Relaxed structures: V4InAlC2

In V4InAlC2, every V atom was replaced by Cr, Nb or Mo. Each began in the structure of V4InAlC2, and the atoms and the lattice relaxed within its symmetry.

V4InAlC2 (P-6m2), relaxed in optB88-vdW (VASP):
{"group": "P-6m2", "cell": {"a": 2.975, "c": 13.3}, "sites": [["Al", "1b", 0, 0, 0.5], ["C", "2h", "1/3", "2/3", 0.2571], ["In", "1e", "2/3", "1/3", 0], ["V", "2g", 0, 0, 0.1763], ["V", "2i", "2/3", "1/3", 0.3396]]}

V4InAlC2 (P-6m2), relaxed in LDA (SIESTA):
{"group": "P-6m2", "cell": {"a": 2.918, "c": 13.133}, "sites": [["Al", "1b", 0, 0, 0.5], ["C", "2h", "1/3", "2/3", 0.2567], ["In", "1e", "2/3", "1/3", 0], ["V", "2g", 0, 0, 0.1755], ["V", "2i", "2/3", "1/3", 0.3393]]}

Nb4InAlC2 (P-6m2), relaxed in PBEsol (Quantum ESPRESSO):
{"group": "P-6m2", "cell": {"a": 3.126, "c": 14.109}, "sites": [["Al", "1b", 0, 0, 0.5], ["C", "2h", "1/3", "2/3", 0.2563], ["In", "1e", "2/3", "1/3", 0], ["Nb", "2g", 0, 0, 0.1712], ["Nb", "2i", "2/3", "1/3", 0.3423]]}

Nb4InAlC2 (P-6m2), relaxed in SOGGA (VASP):
{"group": "P-6m2", "cell": {"a": 3.113, "c": 14.093}, "sites": [["Al", "1b", 0, 0, 0.5], ["C", "2h", "1/3", "2/3", 0.2561], ["In", "1e", "2/3", "1/3", 0], ["Nb", "2g", 0, 0, 0.1709], ["Nb", "2i", "2/3", "1/3", 0.342]]}

Nb4InAlC2 (P-6m2), relaxed in optB88-vdW (VASP):
{"group": "P-6m2", "cell": {"a": 3.172, "c": 14.186}, "sites": [["Al", "1b", 0, 0, 0.5], ["C", "2h", "1/3", "2/3", 0.2568], ["In", "1e", "2/3", "1/3", 0], ["Nb", "2g", 0, 0, 0.1711], ["Nb", "2i", "2/3", "1/3", 0.3437]]}

Nb4InAlC2 (P-6m2), relaxed in LDA (SIESTA):
{"group": "P-6m2", "cell": {"a": 3.111, "c": 14.022}, "sites": [["Al", "1b", 0, 0, 0.5], ["C", "2h", "1/3", "2/3", 0.2562], ["In", "1e", "2/3", "1/3", 0], ["Nb", "2g", 0, 0, 0.1708], ["Nb", "2i", "2/3", "1/3", 0.3425]]}

Mo4InAlC2 (P-6m2), relaxed in PBEsol (Quantum ESPRESSO):
{"group": "P-6m2", "cell": {"a": 3.043, "c": 13.659}, "sites": [["Al", "1b", 0, 0, 0.5], ["C", "2h", "1/3", "2/3", 0.2581], ["In", "1e", "2/3", "1/3", 0], ["Mo", "2g", 0, 0, 0.1738], ["Mo", "2i", "2/3", "1/3", 0.3437]]}

Mo4InAlC2 (P-6m2), relaxed in SOGGA (VASP):
{"group": "P-6m2", "cell": {"a": 3.03, "c": 13.657}, "sites": [["Al", "1b", 0, 0, 0.5], ["C", "2h", "1/3", "2/3", 0.2577], ["In", "1e", "2/3", "1/3", 0], ["Mo", "2g", 0, 0, 0.1734], ["Mo", "2i", "2/3", "1/3", 0.3432]]}

Mo4InAlC2 (P-6m2), relaxed in optB88-vdW (VASP):
{"group": "P-6m2", "cell": {"a": 3.081, "c": 13.708}, "sites": [["Al", "1b", 0, 0, 0.5], ["C", "2h", "1/3", "2/3", 0.2588], ["In", "1e", "2/3", "1/3", 0], ["Mo", "2g", 0, 0, 0.1745], ["Mo", "2i", "2/3", "1/3", 0.3449]]}

Mo4InAlC2 (P-6m2), relaxed in LDA (SIESTA):
{"group": "P-6m2", "cell": {"a": 3.028, "c": 13.602}, "sites": [["Al", "1b", 0, 0, 0.5], ["C", "2h", "1/3", "2/3", 0.2582], ["In", "1e", "2/3", "1/3", 0], ["Mo", "2g", 0, 0, 0.1734], ["Mo", "2i", "2/3", "1/3", 0.3441]]}

Nb4InAlC2 (P-6m2), held on the lattice of V4InAlC2, relaxed in r2SCAN (VASP):
{"group": "P-6m2", "cell": {"a": 2.951, "c": 13.328}, "sites": [["Al", "1b", 0, 0, 0.5], ["C", "2h", "1/3", "2/3", 0.2575], ["In", "1e", "2/3", "1/3", 0], ["Nb", "2g", 0, 0, 0.1667], ["Nb", "2i", "2/3", "1/3", 0.3492]]}

Nb4InAlC2 (P-6m2), held on the lattice of V4InAlC2, relaxed in PBEsol (Quantum ESPRESSO):
{"group": "P-6m2", "cell": {"a": 2.936, "c": 13.234}, "sites": [["Al", "1b", 0, 0, 0.5], ["C", "2h", "1/3", "2/3", 0.2574], ["In", "1e", "2/3", "1/3", 0], ["Nb", "2g", 0, 0, 0.1665], ["Nb", "2i", "2/3", "1/3", 0.3488]]}

Nb4InAlC2 (P-6m2), held on the lattice of V4InAlC2, relaxed in SOGGA (VASP):
{"group": "P-6m2", "cell": {"a": 2.927, "c": 13.224}, "sites": [["Al", "1b", 0, 0, 0.5], ["C", "2h", "1/3", "2/3", 0.2572], ["In", "1e", "2/3", "1/3", 0], ["Nb", "2g", 0, 0, 0.1664], ["Nb", "2i", "2/3", "1/3", 0.3485]]}

Nb4InAlC2 (P-6m2), held on the lattice of V4InAlC2, relaxed in optB88-vdW (VASP):
{"group": "P-6m2", "cell": {"a": 2.975, "c": 13.3}, "sites": [["Al", "1b", 0, 0, 0.5], ["C", "2h", "1/3", "2/3", 0.2577], ["In", "1e", "2/3", "1/3", 0], ["Nb", "2g", 0, 0, 0.1661], ["Nb", "2i", "2/3", "1/3", 0.3501]]}

Nb4InAlC2 (P-6m2), held on the lattice of V4InAlC2, relaxed in LDA (SIESTA):
{"group": "P-6m2", "cell": {"a": 2.918, "c": 13.133}, "sites": [["Al", "1b", 0, 0, 0.5], ["C", "2h", "1/3", "2/3", 0.2578], ["In", "1e", "2/3", "1/3", 0], ["Nb", "2g", 0, 0, 0.1664], ["Nb", "2i", "2/3", "1/3", 0.3497]]}
